Relaxed structures from a DFT study of one Rh atom on free-standing monolayer 1H-MoS2 with one S vacancy in the upper face, at 2% biaxial tension

They can include metastable forms and reference structures, such as a clean host or a free molecule. Learned potentials proposed many of the starting structures, and made any amorphous part.

A slab (Mo27RhS53, net moment 3 μB), relaxed in r2SCAN+rVV10:
81
Lattice="14.5613 8.407 0 -14.5613 8.407 0 0 0 17" pbc="T T F"
S -0.004 0.006 6.842
S -1.642 2.838 6.846
S 1.615 2.84 6.839
S 11.286 8.416 6.846
S -1.649 14.001 6.839
S -4.873 2.817 6.898
S 4.838 2.818 6.888
S -9.729 5.621 6.896
S -6.494 5.617 6.905
S -3.261 5.62 6.897
S -0.016 5.643 6.876
S 3.223 5.631 6.887
S 6.448 5.621 6.893
S 9.669 5.605 6.876
S -11.337 8.429 6.851
S -8.113 8.419 6.898
S -4.879 8.416 6.902
S -1.641 8.425 6.893
S 1.604 8.433 6.894
S 4.837 8.431 6.902
S 8.067 8.427 6.897
S -6.498 11.214 6.894
S -3.262 11.213 6.887
S -0.018 11.221 6.888
S 3.218 11.229 6.898
S 6.453 11.228 6.905
S 1.596 14.016 6.851
Mo -1.617 0.937 8.335
Mo 1.598 0.974 8.357
Mo -6.488 3.75 8.441
Mo -3.243 3.744 8.423
Mo -0.009 3.754 8.388
Mo 3.217 3.756 8.415
Mo 6.45 3.751 8.43
Mo -4.874 6.549 8.44
Mo 11.31 6.543 8.388
Mo -11.369 6.568 8.409
Mo -8.116 6.555 8.437
Mo -1.636 6.554 8.425
Mo 1.602 6.561 8.423
Mo 4.834 6.558 8.433
Mo 8.07 6.553 8.425
Mo 9.701 9.35 8.423
Mo -9.739 9.358 8.423
Mo -6.498 9.352 8.437
Mo -3.259 9.354 8.433
Mo -0.02 9.358 8.43
Mo 3.216 9.364 8.437
Mo 6.456 9.359 8.44
Mo -4.877 12.152 8.423
Mo -1.641 12.156 8.415
Mo 1.591 12.168 8.423
Mo 4.83 12.164 8.437
Mo -0.041 14.949 8.357
S -1.576 2.764 9.919
S 1.573 2.784 9.926
S -0.014 5.609 9.946
S 9.7 5.62 9.946
S -11.42 8.433 9.936
S 11.383 8.396 9.919
S -1.621 14.066 9.926
S 1.552 14.086 9.936
S -4.856 2.808 9.966
S 4.825 2.818 9.96
S -9.753 5.635 9.961
S -6.495 5.619 9.977
S -3.244 5.608 9.966
S 3.212 5.616 9.961
S 6.454 5.62 9.966
S -8.127 8.424 9.971
S -4.876 8.42 9.974
S -1.637 8.42 9.966
S 1.597 8.424 9.967
S 4.834 8.425 9.973
S 8.086 8.418 9.966
S -6.493 11.225 9.967
S -3.255 11.23 9.961
S -0.024 11.232 9.96
S 3.206 11.239 9.971
S 6.451 11.228 9.977
Rh -0.103 0.063 10.161

A slab (Mo27RhS53, net moment 3 μB), relaxed in r2SCAN+rVV10:
81
Lattice="14.5613 8.407 0 -14.5613 8.407 0 0 0 17" pbc="T T F"
Rh -0.002 14.846 6.33
S -1.752 13.972 7.436
S 1.749 13.971 7.437
S -0.002 0.006 7.523
S -1.648 2.787 7.533
S 1.646 2.786 7.533
S -11.298 8.433 7.528
S 11.295 8.434 7.528
S -4.864 2.812 7.588
S 4.862 2.812 7.588
S -9.673 5.61 7.572
S -6.464 5.609 7.596
S -3.241 5.604 7.584
S -0.001 5.598 7.568
S 3.239 5.604 7.584
S 6.462 5.609 7.596
S 9.671 5.611 7.572
S -8.08 8.416 7.592
S -4.857 8.406 7.597
S -1.623 8.406 7.58
S 1.621 8.406 7.58
S 4.855 8.406 7.597
S 8.078 8.416 7.592
S -6.478 11.211 7.594
S -3.255 11.199 7.575
S -0.001 11.214 7.559
S 3.253 11.199 7.575
S 6.476 11.211 7.594
Mo -12.943 9.31 9.031
Mo 12.94 9.31 9.031
Mo -0.001 14.97 9.003
Mo -6.471 3.742 9.133
Mo -3.231 3.727 9.112
Mo -0.001 3.692 9.069
Mo 3.229 3.727 9.112
Mo 6.469 3.742 9.133
Mo -8.083 6.547 9.127
Mo -4.848 6.538 9.133
Mo -1.616 6.53 9.112
Mo 1.614 6.53 9.112
Mo 4.846 6.537 9.133
Mo 8.081 6.547 9.127
Mo -11.316 6.574 9.069
Mo 11.314 6.575 9.069
Mo -6.472 9.346 9.134
Mo -3.236 9.344 9.123
Mo -0.001 9.348 9.104
Mo 3.235 9.344 9.123
Mo 6.47 9.346 9.134
Mo -9.712 9.35 9.115
Mo 9.71 9.35 9.115
Mo -4.856 12.152 9.117
Mo -1.622 12.155 9.083
Mo 1.621 12.154 9.083
Mo 4.854 12.151 9.117
S -1.578 2.726 10.605
S 1.575 2.725 10.604
S -9.729 5.626 10.641
S -0.001 5.561 10.628
S 9.727 5.626 10.641
S -11.396 8.409 10.619
S -1.609 8.407 10.648
S 1.607 8.407 10.649
S 11.393 8.409 10.619
S -3.223 11.231 10.646
S -0.001 11.236 10.623
S 3.222 11.23 10.647
S -1.578 14.097 10.559
S 1.577 14.097 10.56
S -4.843 2.803 10.661
S 4.841 2.803 10.661
S -6.47 5.61 10.67
S -3.22 5.592 10.658
S 3.218 5.592 10.658
S 6.468 5.61 10.67
S -8.101 8.415 10.665
S -4.848 8.411 10.668
S 4.846 8.411 10.668
S 8.099 8.415 10.665
S -6.466 11.22 10.666
S 6.464 11.22 10.666

A slab (Mo27RhS53, net moment 3 μB), relaxed in r2SCAN+rVV10:
81
Lattice="14.5613 8.407 0 -14.5613 8.407 0 0 0 17" pbc="T T F"
Rh 12.907 7.452 6.505
S 11.165 8.601 7.2
S -1.531 13.776 7.2
S -1.651 2.87 7.286
S 1.665 2.851 7.318
S 9.681 5.589 7.321
S -11.26 8.423 7.318
S 1.66 13.949 7.286
S 0.106 0.061 7.368
S 4.868 2.811 7.388
S -4.902 2.852 7.402
S -9.693 5.596 7.39
S -6.48 5.616 7.416
S -3.251 5.623 7.404
S 0 5.622 7.39
S 3.245 5.622 7.396
S 6.458 5.608 7.382
S -8.07 8.406 7.396
S -4.854 8.394 7.416
S -1.616 8.391 7.416
S 1.623 8.394 7.416
S 4.842 8.413 7.416
S 8.039 8.435 7.38
S 0.019 11.143 7.402
S -6.476 11.196 7.383
S -3.237 11.151 7.381
S 3.244 11.188 7.404
S 6.458 11.219 7.416
Mo -1.648 0.99 8.727
Mo 0.033 14.892 8.727
Mo 1.702 0.983 8.819
Mo 11.354 6.555 8.753
Mo -3.239 3.745 8.916
Mo -0.003 3.711 8.869
Mo 3.242 3.748 8.917
Mo 6.48 3.742 8.922
Mo -1.623 6.527 8.944
Mo 1.624 6.527 8.943
Mo 4.856 6.54 8.941
Mo 8.087 6.549 8.893
Mo -8.097 6.55 8.943
Mo -9.695 9.341 8.917
Mo -6.47 9.343 8.941
Mo -3.238 9.325 8.949
Mo 6.456 9.348 8.949
Mo 9.658 9.373 8.916
Mo -4.846 12.136 8.893
Mo -1.615 12.085 8.916
Mo 1.623 12.137 8.916
Mo 4.841 12.145 8.944
Mo 3.212 14.956 8.869
Mo -6.493 3.757 8.956
Mo -4.861 6.537 8.958
Mo 0.007 9.312 8.956
Mo 3.231 9.336 8.958
S 11.399 8.396 10.293
S -1.591 14.081 10.293
S -1.585 2.713 10.389
S 1.592 2.76 10.412
S 9.769 5.641 10.367
S -11.375 8.406 10.413
S 1.557 14.085 10.389
S -4.855 2.81 10.468
S 4.858 2.805 10.455
S -9.755 5.63 10.45
S -6.491 5.618 10.495
S -3.233 5.584 10.482
S -0.002 5.551 10.45
S 3.242 5.592 10.477
S 6.499 5.609 10.456
S -8.098 8.418 10.477
S -4.859 8.408 10.491
S -1.62 8.387 10.491
S 1.62 8.384 10.495
S 4.852 8.402 10.491
S 8.09 8.393 10.462
S -6.454 11.231 10.456
S -3.248 11.217 10.462
S 0.006 11.205 10.469
S 3.219 11.222 10.482
S 6.454 11.218 10.491

A slab (Mo27RhS53, net moment 1 μB), relaxed in r2SCAN+rVV10:
81
Lattice="14.5613 8.407 0 -14.5613 8.407 0 0 0 17" pbc="T T F"
Rh 0.019 1.783 6.149
S -1.589 2.81 7.719
S 11.312 8.407 7.738
S -1.636 13.995 7.715
S 1.645 13.974 7.693
S -0.015 0.051 7.788
S 1.58 2.756 7.759
S -9.7 5.602 7.756
S -6.476 5.612 7.767
S -3.245 5.626 7.763
S 0.002 5.606 7.776
S 3.239 5.605 7.774
S 6.472 5.602 7.778
S 9.703 5.603 7.768
S -11.343 8.427 7.753
S -8.102 8.415 7.777
S -4.863 8.418 7.776
S -1.623 8.411 7.771
S 1.621 8.403 7.771
S 4.858 8.401 7.776
S 8.09 8.405 7.771
S -9.705 11.205 7.78
S -6.477 11.209 7.779
S -3.243 11.207 7.765
S 0 11.2 7.757
S 3.247 11.194 7.758
S 6.474 11.203 7.766
S 9.697 11.21 7.763
Mo 0.045 14.916 9.173
Mo -1.638 0.969 9.253
Mo -6.474 3.74 9.299
Mo -3.241 3.748 9.278
Mo -0.005 3.732 9.314
Mo 3.236 3.73 9.296
Mo 6.469 3.735 9.315
Mo -8.096 6.541 9.303
Mo -4.859 6.546 9.305
Mo -1.622 6.542 9.305
Mo 1.618 6.536 9.31
Mo 4.853 6.535 9.313
Mo 8.093 6.539 9.309
Mo 11.338 6.547 9.284
Mo -12.962 9.304 9.304
Mo -9.728 9.34 9.314
Mo -6.482 9.344 9.316
Mo -3.239 9.348 9.309
Mo 0.001 9.342 9.302
Mo 3.239 9.339 9.307
Mo 6.476 9.339 9.309
Mo 9.715 9.342 9.298
Mo -4.854 12.146 9.308
Mo 1.627 12.144 9.279
Mo 4.854 12.14 9.296
Mo -1.614 12.15 9.283
Mo 3.221 14.949 9.27
S -4.844 2.81 10.828
S -1.608 2.781 10.826
S 1.587 2.753 10.832
S 4.839 2.803 10.847
S -6.477 5.606 10.84
S -3.241 5.598 10.835
S -0.003 5.605 10.844
S 3.232 5.59 10.845
S -11.385 8.371 10.844
S -8.107 8.403 10.848
S -4.857 8.412 10.847
S -1.618 8.412 10.842
S 1.618 8.409 10.843
S 4.856 8.406 10.847
S 8.102 8.409 10.844
S 11.378 8.408 10.82
S -3.224 11.226 10.839
S 0.004 11.224 10.823
S 3.232 11.218 10.834
S 6.472 11.213 10.838
S -4.834 14.02 10.835
S 4.835 14.015 10.822
S -1.552 14.071 10.779
S 1.591 14.057 10.793
S 6.475 5.605 10.85
S -6.472 11.213 10.851

A slab (Mo27RhS53, net moment 3 μB), relaxed in r2SCAN+rVV10:
81
Lattice="14.5613 8.407 0 -14.5613 8.407 0 0 0 17" pbc="T T F"
S -1.638 2.823 6.839
S 1.62 2.821 6.845
S -11.308 8.399 6.845
S 14.543 8.397 6.842
S 1.626 13.985 6.839
S 4.851 2.801 6.897
S -6.47 5.604 6.893
S -3.246 5.615 6.886
S -0.006 5.626 6.876
S 3.239 5.604 6.896
S 6.471 5.601 6.904
S 9.708 5.605 6.897
S -8.089 8.41 6.895
S -4.859 8.414 6.902
S -1.626 8.417 6.893
S 1.618 8.409 6.893
S 4.857 8.399 6.902
S 8.09 8.402 6.898
S 11.314 8.413 6.852
S -6.475 11.212 6.904
S -3.24 11.213 6.898
S -0.005 11.205 6.888
S 3.24 11.196 6.886
S 6.476 11.198 6.893
S 9.701 11.208 6.888
S -1.619 14.001 6.852
S 4.869 13.996 6.876
Mo 1.596 0.921 8.335
Mo -1.622 0.957 8.358
Mo -3.239 3.74 8.414
Mo -0.014 3.737 8.388
Mo 3.221 3.728 8.422
Mo 6.466 3.733 8.44
Mo -8.092 6.536 8.424
Mo -4.857 6.541 8.432
Mo -1.625 6.544 8.422
Mo 1.614 6.538 8.425
Mo 4.852 6.533 8.439
Mo 8.093 6.539 8.437
Mo 11.347 6.552 8.41
Mo -9.722 9.333 8.421
Mo -6.478 9.343 8.439
Mo -3.239 9.348 8.437
Mo -0.002 9.342 8.429
Mo 3.236 9.338 8.432
Mo 6.476 9.336 8.437
Mo 9.716 9.341 8.423
Mo -4.852 12.148 8.437
Mo 1.619 12.14 8.414
Mo 4.855 12.135 8.422
Mo 8.089 12.141 8.429
Mo -1.614 12.152 8.423
Mo 0.018 14.932 8.358
Mo 3.229 14.934 8.388
S 1.555 2.748 9.918
S -1.597 2.768 9.926
S -0.008 5.593 9.945
S -11.403 8.38 9.918
S 11.395 8.417 9.937
S 1.599 14.048 9.926
S 4.839 14.011 9.945
S -1.574 14.068 9.937
S -4.848 2.802 9.959
S 4.833 2.791 9.964
S -6.477 5.604 9.966
S -3.235 5.6 9.961
S 3.222 5.591 9.966
S 6.472 5.602 9.976
S 9.73 5.618 9.962
S -8.108 8.402 9.966
S -4.857 8.409 9.973
S -1.619 8.407 9.967
S 1.614 8.404 9.966
S 4.853 8.404 9.973
S 8.104 8.407 9.971
S -6.473 11.212 9.976
S -3.228 11.222 9.971
S 0.002 11.216 9.959
S 3.232 11.213 9.961
S 6.471 11.208 9.967
Rh 0.082 0.048 10.161

A slab (Mo27RhS53, net moment 1 μB), relaxed in r2SCAN+rVV10:
81
Lattice="14.5613 8.407 0 -14.5613 8.407 0 0 0 17" pbc="T T F"
Rh 0.004 1.905 6.503
S -1.861 2.839 7.201
S 1.869 2.838 7.201
S 0.003 5.63 7.322
S -11.249 8.397 7.288
S 11.254 8.397 7.287
S -1.632 13.942 7.321
S 1.639 13.941 7.32
S -6.484 5.606 7.417
S -3.282 5.629 7.382
S 3.289 5.628 7.382
S 6.49 5.606 7.417
S -8.064 8.406 7.406
S -4.862 8.409 7.417
S -1.625 8.412 7.384
S 1.631 8.411 7.384
S 4.868 8.408 7.417
S 8.07 8.405 7.405
S -9.637 11.221 7.403
S -6.455 11.206 7.418
S -3.243 11.188 7.398
S 0.003 11.187 7.389
S 3.249 11.187 7.398
S 6.461 11.206 7.417
S 9.643 11.221 7.402
S -4.865 13.998 7.391
S 4.872 13.998 7.391
S 0.002 16.687 7.368
Mo -12.879 9.333 8.73
Mo 12.884 9.336 8.728
Mo 0.003 3.698 8.754
Mo 0.004 14.846 8.821
Mo -3.285 3.758 8.917
Mo 3.292 3.757 8.918
Mo -11.343 6.549 8.87
Mo -8.095 6.543 8.945
Mo -4.864 6.543 8.95
Mo -1.625 6.53 8.894
Mo 1.631 6.53 8.894
Mo 8.101 6.543 8.946
Mo -9.696 9.335 8.918
Mo -3.232 9.333 8.943
Mo 0.003 9.325 8.923
Mo 3.239 9.333 8.943
Mo 9.702 9.335 8.917
Mo -4.837 12.139 8.944
Mo -1.62 12.127 8.918
Mo 1.627 12.127 8.918
Mo 4.843 12.139 8.944
Mo -3.211 14.956 8.87
Mo 4.87 6.543 8.95
Mo -6.466 9.343 8.959
Mo 6.473 9.343 8.958
Mo -8.058 12.146 8.957
Mo 8.064 12.146 8.956
S -1.569 2.74 10.294
S 1.574 2.739 10.295
S 0.003 5.527 10.369
S -11.416 8.417 10.39
S 11.423 8.418 10.389
S 1.598 14.05 10.414
S -1.59 14.05 10.414
S -6.485 5.611 10.492
S -3.22 5.606 10.463
S 3.227 5.605 10.463
S 6.491 5.611 10.492
S -8.106 8.409 10.483
S -4.847 8.406 10.492
S -1.605 8.376 10.458
S 1.612 8.376 10.458
S 4.853 8.406 10.492
S 8.112 8.41 10.483
S -9.697 11.201 10.47
S -6.447 11.214 10.497
S -3.219 11.206 10.478
S 0.003 11.199 10.456
S 3.225 11.205 10.478
S 6.454 11.214 10.496
S 9.703 11.201 10.469
S -4.805 14.035 10.452
S 4.811 14.034 10.451
